Relaxed surfaces of Ru3Si (P4/mmm)

Miller indices refer to the conventional cell with roughly a = 2.8 Å, c = 6.6 Å. A slab's termination, or an adsorbate's site, needn't be the most stable one. Unless it was free, the lattice is the bulk crystal's, which may come from another functional.

A (102) slab with F added as an adsorbate (1 F, 36 Ru and 12 Si atoms), relaxed in RPBE with the first 24 atoms held:
49
Lattice="8.5225 0 0 0 8.7629 0 0 0 21.1672" pbc="T T F"
Si 0 0.747 5.945
Si 2.841 0.747 5.945
Si 5.682 0.747 5.945
Ru 1.42 2.812 6.07
Ru 4.261 2.812 6.07
Ru 7.102 2.812 6.07
Ru 1.42 7.407 6.234
Ru 4.261 7.407 6.234
Ru 7.102 7.407 6.234
Ru 0 5.067 6.308
Ru 2.841 5.067 6.308
Ru 5.682 5.067 6.308
Ru 1.42 0.925 8.073
Ru 4.261 0.925 8.073
Ru 7.102 0.925 8.073
Ru 0 3.19 8.244
Ru 2.841 3.19 8.244
Ru 5.682 3.19 8.244
Si 0 7.634 8.156
Si 2.841 7.634 8.156
Si 5.682 7.634 8.156
Ru 1.42 5.587 8.446
Ru 4.261 5.587 8.446
Ru 7.102 5.587 8.446
Ru 1.416 7.798 10.217
Ru 4.261 7.8 10.229
Ru 7.106 7.798 10.217
Ru 2.842 1.434 10.422
Ru 5.681 1.434 10.422
Ru 0 1.451 10.408
Si 0 5.73 10.524
Si 2.834 5.756 10.514
Si 5.688 5.756 10.514
Ru 1.427 3.684 10.551
Ru 4.261 3.702 10.587
Ru 7.095 3.684 10.551
Ru 0 8.329 12.348
Ru 1.413 5.953 12.436
Ru 4.261 5.987 12.427
Ru 7.11 5.953 12.436
Ru 2.822 8.332 12.357
Ru 5.699 8.332 12.357
Ru 1.39 1.844 12.575
Ru 4.261 1.821 12.59
Ru 7.132 1.844 12.576
Si 2.815 3.883 12.71
Si 5.707 3.882 12.71
Si 0 3.916 13.262
F 0 3.986 14.911

A (102) slab with F added as an adsorbate (1 F, 36 Ru and 12 Si atoms), relaxed in RPBE with the first 24 atoms held:
49
Lattice="8.5225 0 0 0 8.7629 0 0 0 21.1672" pbc="T T F"
Si 0 0.747 5.945
Si 2.841 0.747 5.945
Si 5.682 0.747 5.945
Ru 1.42 2.812 6.07
Ru 4.261 2.812 6.07
Ru 7.102 2.812 6.07
Ru 1.42 7.407 6.234
Ru 4.261 7.407 6.234
Ru 7.102 7.407 6.234
Ru 0 5.067 6.308
Ru 2.841 5.067 6.308
Ru 5.682 5.067 6.308
Ru 1.42 0.925 8.073
Ru 4.261 0.925 8.073
Ru 7.102 0.925 8.073
Ru 0 3.19 8.244
Ru 2.841 3.19 8.244
Ru 5.682 3.19 8.244
Si 0 7.634 8.156
Si 2.841 7.634 8.156
Si 5.682 7.634 8.156
Ru 1.42 5.587 8.446
Ru 4.261 5.587 8.446
Ru 7.102 5.587 8.446
Ru 1.42 7.811 10.216
Ru 4.252 7.805 10.241
Ru 7.112 7.805 10.241
Ru 2.844 1.437 10.422
Ru 8.52 1.437 10.422
Ru 5.682 1.454 10.412
Si 0.007 5.759 10.509
Si 2.833 5.759 10.509
Si 5.682 5.753 10.503
Ru 1.42 3.687 10.595
Ru 4.261 3.705 10.59
Ru 7.102 3.705 10.59
Ru 1.42 5.948 12.43
Ru 4.266 5.983 12.423
Ru 7.097 5.983 12.423
Ru 2.874 8.329 12.36
Ru 5.682 8.335 12.357
Ru 8.489 8.329 12.36
Ru 1.42 1.838 12.619
Ru 4.297 1.838 12.593
Ru 7.066 1.838 12.593
Si 2.846 3.881 12.701
Si 5.682 3.902 12.749
Si 8.517 3.881 12.701
F 1.42 0.299 14.137

A (102) slab (36 Ru and 12 Si atoms), relaxed in RPBE with the first 24 atoms held:
48
Lattice="8.5225 0 0 0 8.7629 0 0 0 21.1672" pbc="T T F"
Si 0 0.747 5.945
Si 2.841 0.747 5.945
Si 5.682 0.747 5.945
Ru 1.42 2.812 6.07
Ru 4.261 2.812 6.07
Ru 7.102 2.812 6.07
Ru 1.42 7.407 6.234
Ru 4.261 7.407 6.234
Ru 7.102 7.407 6.234
Ru 0 5.067 6.308
Ru 2.841 5.067 6.308
Ru 5.682 5.067 6.308
Ru 1.42 0.925 8.073
Ru 4.261 0.925 8.073
Ru 7.102 0.925 8.073
Ru 0 3.19 8.244
Ru 2.841 3.19 8.244
Ru 5.682 3.19 8.244
Si 0 7.634 8.156
Si 2.841 7.634 8.156
Si 5.682 7.634 8.156
Ru 1.42 5.587 8.446
Ru 4.261 5.587 8.446
Ru 7.102 5.587 8.446
Ru 1.42 7.807 10.22
Ru 4.261 7.807 10.22
Ru 7.102 7.807 10.22
Ru 0 1.446 10.418
Ru 2.842 1.444 10.421
Ru 5.681 1.444 10.42
Si 0 5.76 10.514
Si 2.841 5.763 10.514
Si 5.682 5.762 10.514
Ru 1.42 3.707 10.593
Ru 4.261 3.706 10.593
Ru 7.102 3.707 10.593
Ru 1.42 5.984 12.435
Ru 4.261 5.986 12.435
Ru 7.102 5.983 12.436
Ru 0 8.33 12.356
Ru 2.84 8.328 12.356
Ru 5.682 8.328 12.356
Ru 1.419 1.816 12.591
Ru 4.261 1.819 12.592
Ru 7.103 1.816 12.591
Si 0 3.883 12.73
Si 2.839 3.884 12.728
Si 5.682 3.884 12.728
